Relaxed surfaces of CeThO4 (R-3m)

Miller indices refer to the conventional cell with roughly a = 3.9 Å, c = 38.2 Å. A slab's termination, or an adsorbate's site, needn't be the most stable one. Unless it was free, the lattice is the bulk crystal's, which may come from another functional.

A (0001) slab (2 Ce, 8 O and 2 Th atoms), relaxed in r2SCAN:
12
Lattice="3.9125 0 0 -1.9562 3.3883 0 0 0 26.7018" pbc="T T F"
O 0 0 7.882
Th 0 2.259 8.665
O 1.956 1.129 9.5
O 0 2.259 11.026
Ce 1.956 1.129 11.812
O 0 0 12.575
O 1.956 1.129 14.127
Ce 0 0 14.89
O 0 2.259 15.676
O 0 0 17.202
Th 0 2.259 18.037
O 1.956 1.129 18.819

A (0001) slab (2 Ce, 8 O and 2 Th atoms), relaxed in r2SCAN:
12
Lattice="3.9125 0 0 -1.9562 3.3883 0 0 0 26.7906" pbc="T T F"
O 0 0 7.878
Ce 0 2.259 8.6
O 1.956 1.129 9.372
O 0 2.259 10.916
Th 1.956 1.129 11.752
O 0 0 12.575
O 1.956 1.129 14.216
Th 0 0 15.039
O 0 2.259 15.875
O 0 0 17.418
Ce 0 2.259 18.19
O 1.956 1.129 18.912

A (10-14) slab (8 Ce, 32 O and 8 Th atoms), relaxed in r2SCAN:
48
Lattice="3.9125 0 0 0 13.4914 0 0 0 26.8489" pbc="T T F"
O 0 2.346 7.92
O 0 8.867 7.916
O 1.956 12.364 7.853
O 1.956 5.586 7.971
Th 0 0.026 8.601
Th 1.956 10.055 8.644
Ce 1.956 3.421 8.697
Ce 0 6.701 8.747
O 1.956 1.167 9.427
O 0 11.199 9.429
O 0 4.529 9.53
O 1.956 7.803 9.532
O 0 0 10.963
O 1.956 3.423 11.021
O 1.956 10.063 11.001
O 0 6.736 11.065
Th 1.956 1.156 11.802
Ce 0 4.528 11.836
Th 0 11.205 11.818
Ce 1.956 7.829 11.854
O 0 2.289 12.607
O 1.956 5.633 12.63
O 0 8.947 12.641
O 1.956 12.355 12.615
O 1.956 1.137 14.234
O 0 4.544 14.208
O 1.956 7.858 14.219
O 0 11.202 14.242
Th 0 2.287 15.031
Ce 1.956 5.662 14.995
Ce 0 8.963 15.012
Th 1.956 12.336 15.047
O 1.956 3.428 15.847
O 0 6.756 15.784
O 1.956 10.068 15.828
O 0 0 15.886
O 1.956 5.688 17.317
O 0 8.963 17.319
O 0 2.292 17.42
O 1.956 12.324 17.422
Ce 0 6.79 18.102
Th 1.956 3.437 18.205
Ce 1.956 10.07 18.152
Th 0 13.465 18.248
O 0 4.624 18.933
O 1.956 7.905 18.878
O 0 11.145 18.928
O 1.956 1.127 18.996

A (10-17) slab (8 Ce, 32 O and 8 Th atoms), relaxed in r2SCAN:
48
Lattice="3.9125 0 0 -1.9562 14.9704 0 0 0 27.4066" pbc="T T F"
O 0 0.054 7.874
Th 1.956 1.391 8.421
O 0 2.65 8.714
O 0 12.028 8.676
Ce 1.956 13.227 9.207
O 1.956 8.927 9.272
O 0 14.539 9.72
O 0 5.668 9.902
Ce 0 10.111 9.869
Th 1.956 6.876 10.433
O 1.956 11.345 10.452
O 1.956 2.139 10.565
Th 0 3.529 10.976
O 0 8.166 11.053
O 1.956 13.847 11.451
O 1.956 4.731 11.611
Ce 1.956 0.16 11.967
O 0 10.652 12.169
O 0 1.429 12.405
Ce 1.956 11.871 12.728
O 1.956 7.291 12.767
O 0 13.143 13.223
O 0 3.982 13.435
Th 0 8.613 13.409
Th 1.956 5.223 13.998
O 1.956 9.855 13.971
O 1.956 0.693 14.184
O 0 6.546 14.64
Ce 0 1.965 14.679
O 1.956 12.407 15.002
O 1.956 3.184 15.237
Ce 0 13.676 15.439
O 0 9.105 15.796
O 1.956 14.959 15.955
O 1.956 5.67 16.354
Th 1.956 10.307 16.43
O 0 11.698 16.841
O 0 2.491 16.954
Th 0 6.961 16.973
Ce 1.956 3.725 17.538
O 1.956 8.168 17.505
O 0 14.268 17.687
O 0 4.91 18.134
Ce 0 0.609 18.2
O 1.956 1.808 18.731
O 1.956 11.186 18.693
Th 0 12.445 18.985
O 1.956 13.782 19.533

A (1 0 -1 10) slab (10 Ce, 40 O and 10 Th atoms), relaxed in r2SCAN:
60
Lattice="3.9125 0 0 0 17.005 0 0 0 30.0815" pbc="T T F"
O 0 9.413 7.977
Th 1.956 10.769 8.318
O 0 12.12 8.423
O 1.956 6.538 9.232
Ce 0 7.809 9.585
O 1.956 9.148 9.873
O 0 3.622 10.339
O 1.956 11.748 10.338
Th 0 13.186 10.585
Ce 1.956 4.87 10.74
O 1.956 14.443 10.779
O 0 6.196 11.117
O 1.956 0.53 11.486
O 0 8.818 11.717
Th 0 1.789 11.822
Ce 1.956 10.112 12.037
O 1.956 3.168 12.225
O 0 11.499 12.231
O 0 14.195 12.73
O 1.956 5.799 12.925
Th 1.956 15.595 12.894
Ce 0 7.078 13.302
O 0 16.911 13.336
O 1.956 8.41 13.589
O 0 2.603 14.061
O 1.956 11.07 14.107
Ce 0 12.449 14.362
Th 1.956 3.993 14.48
O 1.956 13.746 14.629
O 0 5.323 14.828
O 1.956 16.437 15.253
O 0 8.013 15.453
Th 0 0.762 15.601
Ce 1.956 9.31 15.72
O 1.956 2.151 16.02
O 0 10.69 15.975
O 0 13.349 16.492
O 1.956 4.848 16.746
Ce 1.956 14.681 16.78
Th 0 6.164 17.188
O 0 15.96 17.156
O 1.956 7.564 17.351
O 0 1.586 17.857
O 1.956 10.261 17.851
Ce 0 11.648 18.045
Th 1.956 2.965 18.26
O 1.956 12.942 18.365
O 0 4.225 18.595
O 1.956 15.564 18.965
O 0 7.316 19.303
Ce 0 16.889 19.341
Th 1.956 8.573 19.496
O 1.956 1.132 19.743
O 0 10.011 19.744
O 0 12.612 20.208
Ce 1.956 13.951 20.496
O 0 15.221 20.849
O 1.956 9.639 21.658
Th 0 10.99 21.764
O 1.956 12.347 22.104
